Relaxed point defects in NaInS2 (R-3m)

Each is one defect in a periodic cell, named by the atoms that it adds and removes. Nearby atoms may have rearranged, and its site needn't be the most stable one. Unless it was free, the lattice is the bulk crystal's, which may come from another functional.

One In vacancy (In15Na16S32, net moment 1 μB), relaxed in r2SCAN+rVV10:
63
Lattice="7.6125 -4.3951 -6.587 0 8.7902 -6.587 15.225 8.7902 -6.587" pbc="T T T"
S 19.031 10.979 -17.959
In 20.917 12.08 -16.469
S 15.539 8.618 -15.357
S 20.875 9.882 -15.013
S 18.979 13.132 -15.037
S 17.135 9.853 -14.946
Na 13.404 7.772 -13.255
Na 7.609 4.386 -13.159
Na 11.418 4.398 -13.162
Na 17.115 7.649 -13.184
Na 20.924 7.686 -13.199
Na 15.2 10.99 -13.175
Na 17.114 14.264 -13.173
S 11.393 2.2 -11.374
S 15.209 2.234 -11.399
S 13.338 5.522 -11.383
S 17.116 5.514 -11.386
S 11.529 8.71 -11.423
S 18.927 8.704 -11.418
S 9.615 12.024 -11.37
S 7.599 2.21 -11.337
S 5.696 5.514 -11.332
S 9.495 5.52 -11.346
S 15.237 8.789 -11.325
S 7.611 8.854 -11.318
S 13.39 12.07 -11.332
In 9.708 9.861 -10.122
In 13.372 3.242 -9.956
In 17.036 3.266 -10.014
In 11.441 13.136 -9.987
In 7.623 0.016 -9.853
In 9.518 3.298 -9.882
In 7.61 6.613 -9.878
In 11.436 6.573 -9.901
In 15.216 6.577 -9.881
In 18.999 6.551 -9.874
In 13.36 9.88 -9.865
S 11.409 4.434 -8.459
S 5.717 7.789 -8.471
S 9.483 7.831 -8.477
S 9.497 1.104 -8.42
S 7.594 4.421 -8.425
S 15.229 4.392 -8.434
S 13.319 7.693 -8.415
S 17.131 7.687 -8.42
S 11.394 10.97 -8.441
S 15.228 10.984 -8.375
S 13.153 1.229 -8.327
Na 9.539 -1.098 -6.614
Na 11.396 2.254 -6.568
Na 9.465 5.473 -6.552
Na 13.326 5.475 -6.608
Na 11.42 8.785 -6.599
Na 3.841 2.234 -6.506
Na 7.608 2.288 -6.531
Na 5.729 5.442 -6.525
Na 7.597 8.684 -6.543
S 5.69 3.235 -4.694
S 1.894 3.287 -4.722
In 5.513 1.049 -3.521
In 1.882 1.107 -3.274
In 3.87 4.393 -3.309
S 3.857 2.172 -1.821
